Relaxed surfaces of WZnIr2 (Pmm2)

Miller indices refer to the conventional cell with roughly a = 4.4 Å, b = 2.8 Å, c = 4.7 Å. A slab's termination, or an adsorbate's site, needn't be the most stable one. Unless it was free, the lattice is the bulk crystal's, which may come from another functional.

A (001) slab (4 Ir, 2 W and 2 Zn atoms), relaxed in r2SCAN with the first 4 atoms held:
8
Lattice="2.7865 0 0 0 4.4273 0 0 0 22.401" pbc="T T F"
Ir 0 0 6.249
Zn 1.393 2.214 6.357
W 1.393 0 8.368
Ir 0 2.214 9.085
Ir 0 0 10.853
Zn 1.393 2.214 11.347
W 1.393 0 13.091
Ir 0 2.214 13.63

A (001) slab with H2O added as an adsorbate (2 H, 16 Ir, 1 O, 8 W and 8 Zn atoms), relaxed in r2SCAN with the first 16 atoms held:
35
Lattice="5.5731 4.4273 0 -5.5731 4.4273 0 0 0 22.401" pbc="T T F"
Ir 0 0 6.249
Ir -2.787 4.427 6.249
Ir 0 4.427 6.249
Ir 2.787 4.427 6.249
Zn -1.393 2.214 6.357
Zn 1.393 2.214 6.357
Zn -1.393 6.641 6.357
Zn 1.393 6.641 6.357
W -4.18 4.427 8.368
W -1.393 4.427 8.368
W 1.393 4.427 8.368
W 4.18 4.427 8.368
Ir -2.787 2.214 9.085
Ir 0 2.214 9.085
Ir 2.787 2.214 9.085
Ir 0 6.641 9.085
Ir -2.784 4.427 10.834
Ir -0.002 4.427 10.842
Ir 2.798 4.427 10.883
Ir 5.559 4.427 10.885
Zn 1.396 2.214 11.328
Zn 1.396 6.64 11.327
Zn -1.394 2.198 11.354
Zn -1.395 6.656 11.354
W -4.172 4.428 13.066
W -1.392 4.427 13.071
W 1.389 4.427 13.076
W 4.176 4.427 13.22
Ir 0.019 2.249 13.613
Ir -2.801 2.253 13.62
Ir -2.801 6.602 13.621
Ir 0.019 6.607 13.613
O 4.194 4.428 15.55
H -0.845 0.785 15.766
H -0.84 8.075 15.766

A (001) slab with H2O added as an adsorbate (2 H, 16 Ir, 1 O, 8 W and 8 Zn atoms), relaxed in r2SCAN with the first 16 atoms held:
35
Lattice="5.5731 4.4273 0 -5.5731 4.4273 0 0 0 22.401" pbc="T T F"
Ir -2.787 2.214 6.261
Ir 0 2.214 6.261
Ir 2.787 2.214 6.261
Ir 0 6.641 6.261
W -4.18 4.427 6.829
W -1.393 4.427 6.829
W 1.393 4.427 6.829
W 4.18 4.427 6.829
Zn -1.393 2.214 8.531
Zn 1.393 2.214 8.531
Zn -1.393 6.641 8.531
Zn 1.393 6.641 8.531
Ir 0 0 9.085
Ir -2.787 4.427 9.085
Ir 0 4.427 9.085
Ir 2.787 4.427 9.085
Ir -0.001 2.237 10.793
Ir -2.781 6.637 10.814
Ir 0 6.619 10.824
Ir 2.779 6.641 10.816
W -4.257 4.444 11.574
W -1.451 4.41 11.558
W 1.457 4.408 11.564
W 4.241 4.442 11.572
Zn -1.405 6.641 13.437
Zn 1.397 6.641 13.444
Zn -1.398 2.204 13.578
Zn 1.388 2.204 13.596
Ir -0.004 4.418 13.646
Ir -2.776 4.424 13.685
Ir 2.768 4.423 13.692
Ir -0.005 8.849 13.748
O 0 8.661 16.193
H -4.736 3.768 16.308
H -0.677 7.982 16.3

A (001) slab with NH3 added as an adsorbate (3 H, 16 Ir, 1 N, 8 W and 8 Zn atoms), relaxed in r2SCAN with the first 16 atoms held:
36
Lattice="5.5731 4.4273 0 -5.5731 4.4273 0 0 0 22.401" pbc="T T F"
Ir 0 0 6.249
Ir -2.787 4.427 6.249
Ir 0 4.427 6.249
Ir 2.787 4.427 6.249
Zn -1.393 2.214 6.357
Zn 1.393 2.214 6.357
Zn -1.393 6.641 6.357
Zn 1.393 6.641 6.357
W -4.18 4.427 8.368
W -1.393 4.427 8.368
W 1.393 4.427 8.368
W 4.18 4.427 8.368
Ir -2.787 2.214 9.085
Ir 0 2.214 9.085
Ir 2.787 2.214 9.085
Ir 0 6.641 9.085
Ir -0.001 0.025 10.86
Ir -2.791 4.423 10.855
Ir -0.001 4.404 10.892
Ir 2.789 4.424 10.856
Zn -1.395 2.211 11.345
Zn 1.394 2.211 11.346
Zn -1.395 6.645 11.321
Zn 1.394 6.645 11.321
W -4.214 4.441 13.109
W -1.45 4.425 13.094
W 1.448 4.425 13.095
W 4.212 4.441 13.108
Ir -2.775 6.639 13.624
Ir -0.001 6.616 13.57
Ir 2.773 6.639 13.625
Ir -0.001 2.275 13.772
N -0.003 2.399 15.868
H 0.821 1.929 16.227
H -0.847 1.963 16.222
H 0.016 3.371 16.158

A (001) slab with NH3 added as an adsorbate (3 H, 16 Ir, 1 N, 8 W and 8 Zn atoms), relaxed in r2SCAN with the first 16 atoms held:
36
Lattice="5.5731 4.4273 0 -5.5731 4.4273 0 0 0 22.401" pbc="T T F"
Ir 0 0 6.249
Ir -2.787 4.427 6.249
Ir 0 4.427 6.249
Ir 2.787 4.427 6.249
Zn -1.393 2.214 6.357
Zn 1.393 2.214 6.357
Zn -1.393 6.641 6.357
Zn 1.393 6.641 6.357
W -4.18 4.427 8.368
W -1.393 4.427 8.368
W 1.393 4.427 8.368
W 4.18 4.427 8.368
Ir -2.787 2.214 9.085
Ir 0 2.214 9.085
Ir 2.787 2.214 9.085
Ir 0 6.641 9.085
Ir 2.792 4.428 10.831
Ir 5.568 4.428 10.831
Ir -2.774 4.427 10.891
Ir -0.013 4.427 10.891
Zn 1.394 2.214 11.323
Zn 1.392 6.641 11.323
Zn -1.393 2.237 11.354
Zn -1.393 6.618 11.357
W -4.192 4.428 13.064
W 1.406 4.428 13.064
W 4.18 4.427 13.062
W -1.393 4.429 13.277
Ir 0.02 2.172 13.61
Ir 2.766 2.257 13.616
Ir 2.766 6.6 13.61
Ir 0.021 6.685 13.616
N -1.393 4.426 15.568
H -2.217 3.941 15.91
H -0.569 3.941 15.91
H -1.393 5.382 15.913

A (001) slab (16 Ir, 8 W and 8 Zn atoms), relaxed in r2SCAN with the first 16 atoms held:
32
Lattice="5.5731 4.4273 0 -5.5731 4.4273 0 0 0 22.401" pbc="T T F"
Ir 0 0 6.249
Ir -2.787 4.427 6.249
Ir 0 4.427 6.249
Ir 2.787 4.427 6.249
Zn -1.393 2.214 6.357
Zn 1.393 2.214 6.357
Zn -1.393 6.641 6.357
Zn 1.393 6.641 6.357
W -4.18 4.427 8.368
W -1.393 4.427 8.368
W 1.393 4.427 8.368
W 4.18 4.427 8.368
Ir -2.787 2.214 9.085
Ir 0 2.214 9.085
Ir 2.787 2.214 9.085
Ir 0 6.641 9.085
Ir -0.001 0.002 10.845
Ir -2.788 4.424 10.852
Ir -0.001 4.431 10.865
Ir 2.787 4.424 10.853
Zn -1.392 2.212 11.35
Zn 1.391 2.212 11.35
Zn -1.396 6.642 11.349
Zn 1.395 6.642 11.349
W -4.205 4.426 13.091
W -1.419 4.423 13.089
W 1.417 4.423 13.09
W 4.203 4.426 13.091
Ir -0.001 2.23 13.639
Ir -2.788 6.637 13.637
Ir -0.001 6.621 13.63
Ir 2.786 6.636 13.637
